Relaxed crystal structures

Na5Ni2O7 (C2/m), relaxed in r2SCAN+U:
{"group": "C2/m", "cell": {"a": 5.058, "b": 8.98, "c": 8.739, "beta": 82.45}, "sites": [["Na", "2a", 0, 0, 0], ["Ni", "4g", 0, 0.3354, 0], ["O", "4i", 0.3541, 0, 0.1221], ["O", "8j", 0.787, 0.1904, 0.1191], ["Na", "8j", 0.08, 0.1482, 0.2828], ["O", "2c", 0, 0, 0.5]]}

Li11Ni4Te3O19 (P1), relaxed in r2SCAN+U:
{"group": "P1", "cell": {"a": 5.123, "b": 5.151, "c": 13.564, "alpha": 93.92, "beta": 96.5, "gamma": 79.78}, "sites": [["O", "1a", 0, 0, 0], ["Li", "1a", 0.2185, 0.6264, 0.032], ["Li", "1a", 0.7863, 0.3726, 0.965], ["Li", "1a", 0.7043, 0.8724, 0.0636], ["Li", "1a", 0.295, 0.126, 0.933], ["Li", "1a", 0.1964, 0.1317, 0.1247], ["Li", "1a", 0.8036, 0.8708, 0.8728], ["Li", "1a", 0.1253, 0.6836, 0.2295], ["Li", "1a", 0.8732, 0.3145, 0.764], ["Li", "1a", 0.0712, 0.2038, 0.3434], ["Li", "1a", 0.9217, 0.7869, 0.6587], ["Li", "1a", 0.0304, 0.7258, 0.4531], ["Ni", "1a", 0.6081, 0.937, 0.2849], ["Ni", "1a", 0.5629, 0.4692, 0.3931], ["Ni", "1a", 0.448, 0.5275, 0.6074], ["Ni", "1a", 0.3803, 0.0627, 0.7135], ["Te", "1a", 0.6676, 0.4053, 0.1766], ["Te", "1a", 0.4968, 0.0049, 0.5006], ["Te", "1a", 0.3342, 0.593, 0.823], ["O", "1a", 0.8286, 0.5617, 0.3032], ["O", "1a", 0.4947, 0.257, 0.062], ["O", "1a", 0.4066, 0.3135, 0.2588], ["O", "1a", 0.9315, 0.5053, 0.1075], ["O", "1a", 0.8878, 0.0711, 0.2108], ["O", "1a", 0.4417, 0.7477, 0.1614], ["O", "1a", 0.6508, 0.1479, 0.6241], ["O", "1a", 0.33, 0.8507, 0.3783], ["O", "1a", 0.2387, 0.8923, 0.5745], ["O", "1a", 0.758, 0.0876, 0.4198], ["O", "1a", 0.7159, 0.6635, 0.5223], ["O", "1a", 0.2936, 0.3502, 0.4732], ["O", "1a", 0.1748, 0.4425, 0.6987], ["O", "1a", 0.5076, 0.7415, 0.938], ["O", "1a", 0.5952, 0.6893, 0.741], ["O", "1a", 0.0715, 0.4946, 0.8937], ["O", "1a", 0.1123, 0.9294, 0.7906], ["O", "1a", 0.5599, 0.2506, 0.838]]}

Na11Ni4Te3O19 (P1), relaxed in r2SCAN+U:
{"group": "P1", "cell": {"a": 5.684, "b": 5.35, "c": 14.301, "alpha": 94.19, "beta": 95.31, "gamma": 80.76}, "sites": [["O", "1a", 0, 0, 0], ["Na", "1a", 0.2305, 0.6226, 0.0312], ["Na", "1a", 0.7743, 0.3782, 0.9641], ["Na", "1a", 0.6958, 0.877, 0.0716], ["Na", "1a", 0.3009, 0.1232, 0.9248], ["Na", "1a", 0.1863, 0.1343, 0.1418], ["Na", "1a", 0.8116, 0.8685, 0.8565], ["Na", "1a", 0.1162, 0.6895, 0.2454], ["Na", "1a", 0.8809, 0.3101, 0.7432], ["Na", "1a", 0.0525, 0.2092, 0.3569], ["Na", "1a", 0.9283, 0.7847, 0.6476], ["Na", "1a", 0.0205, 0.716, 0.4524], ["Ni", "1a", 0.5953, 0.9416, 0.2922], ["Ni", "1a", 0.5472, 0.4705, 0.3968], ["Ni", "1a", 0.4485, 0.5295, 0.6028], ["Ni", "1a", 0.3926, 0.0614, 0.7065], ["Te", "1a", 0.6519, 0.4109, 0.1888], ["Te", "1a", 0.4904, 0.0047, 0.5001], ["Te", "1a", 0.347, 0.5896, 0.8099], ["O", "1a", 0.7855, 0.5717, 0.3103], ["O", "1a", 0.4943, 0.2784, 0.078], ["O", "1a", 0.4161, 0.3122, 0.2696], ["O", "1a", 0.9015, 0.497, 0.1231], ["O", "1a", 0.8414, 0.0851, 0.2196], ["O", "1a", 0.4538, 0.7428, 0.1763], ["O", "1a", 0.6319, 0.1518, 0.6149], ["O", "1a", 0.3436, 0.8498, 0.3841], ["O", "1a", 0.2609, 0.8959, 0.5743], ["O", "1a", 0.7229, 0.0943, 0.4219], ["O", "1a", 0.6781, 0.6698, 0.5177], ["O", "1a", 0.3113, 0.3418, 0.4783], ["O", "1a", 0.2151, 0.4336, 0.6908], ["O", "1a", 0.5046, 0.7227, 0.9214], ["O", "1a", 0.581, 0.6931, 0.7289], ["O", "1a", 0.0966, 0.5035, 0.8759], ["O", "1a", 0.1555, 0.9168, 0.7808], ["O", "1a", 0.5474, 0.2587, 0.8224]]}

K2Ni2TeO6 (Cmcm), relaxed in r2SCAN+U:
{"group": "Cmcm", "cell": {"a": 9.128, "b": 5.301, "c": 12.325}, "sites": [["Te", "4a", 0, 0, 0], ["Ni", "8e", 0.3341, 0, 0], ["O", "8f", 0, 0.3102, 0.0847], ["O", "16h", 0.1561, 0.8471, 0.0856], ["K", "8g", 0.1753, 0.1933, 0.25]]}

Rb11Ni4Te3O19 (P1), relaxed in r2SCAN+U:
{"group": "P1", "cell": {"a": 6.733, "b": 5.573, "c": 16.521, "alpha": 91.72, "beta": 93.67, "gamma": 81.18}, "sites": [["O", "1a", 0, 0, 0], ["Rb", "1a", 0.2353, 0.5864, 0.0032], ["Rb", "1a", 0.7622, 0.4122, 0.9981], ["Rb", "1a", 0.6747, 0.9335, 0.1014], ["Rb", "1a", 0.3186, 0.0693, 0.8984], ["Rb", "1a", 0.1588, 0.1443, 0.1552], ["Rb", "1a", 0.8349, 0.8548, 0.8462], ["Rb", "1a", 0.1009, 0.7025, 0.2651], ["Rb", "1a", 0.9057, 0.278, 0.7225], ["Rb", "1a", 0.0466, 0.2146, 0.3703], ["Rb", "1a", 0.935, 0.7648, 0.6404], ["Rb", "1a", 0.0233, 0.7134, 0.4617], ["Ni", "1a", 0.5804, 0.9683, 0.3187], ["Ni", "1a", 0.5402, 0.4832, 0.411], ["Ni", "1a", 0.4629, 0.5154, 0.5909], ["Ni", "1a", 0.4169, 0.0341, 0.6809], ["Te", "1a", 0.6184, 0.4545, 0.2297], ["Te", "1a", 0.4974, 0.0024, 0.5013], ["Te", "1a", 0.3807, 0.5449, 0.77], ["O", "1a", 0.7354, 0.5935, 0.3331], ["O", "1a", 0.4694, 0.3779, 0.1319], ["O", "1a", 0.4257, 0.3401, 0.3024], ["O", "1a", 0.8369, 0.5133, 0.1687], ["O", "1a", 0.7679, 0.1275, 0.2504], ["O", "1a", 0.4676, 0.7834, 0.2239], ["O", "1a", 0.6132, 0.1368, 0.6009], ["O", "1a", 0.3765, 0.862, 0.4038], ["O", "1a", 0.3066, 0.8959, 0.5726], ["O", "1a", 0.6922, 0.1035, 0.4326], ["O", "1a", 0.648, 0.6718, 0.5159], ["O", "1a", 0.3493, 0.3328, 0.4861], ["O", "1a", 0.2682, 0.4098, 0.6675], ["O", "1a", 0.5235, 0.6149, 0.8697], ["O", "1a", 0.5773, 0.6577, 0.7005], ["O", "1a", 0.1551, 0.4899, 0.8272], ["O", "1a", 0.2368, 0.8772, 0.7494], ["O", "1a", 0.5303, 0.2113, 0.7752]]}
